Relaxed crystal structures

Mo2NiP (I-42m), relaxed in r2SCAN:
{"group": "I-42m", "cell": {"a": 9.423, "c": 4.823}, "sites": [["Ni", "8i", 0.0952, 0.0952, 0.2842], ["Mo", "8i", 0.293, 0.293, 0.2513], ["Mo", "8g", 0.3561, 0, 0.5], ["P", "8f", 0.269, 0, 0]]}

Mo3P (C2/m), relaxed in r2SCAN:
{"group": "C2/m", "cell": {"a": 12.275, "b": 8.448, "c": 4.844, "beta": 111.46}, "sites": [["Mo", "4e", 0.25, 0.25, 0], ["Mo", "4g", 0, 0.1607, 0], ["Mo", "4i", 0.1272, 0, 0.6179], ["Mo", "4i", 0.427, 0, 0.1671], ["Mo", "8j", 0.1581, 0.3473, 0.391], ["P", "4h", 0, 0.2431, 0.5], ["P", "4i", 0.1961, 0, 0.1854]]}
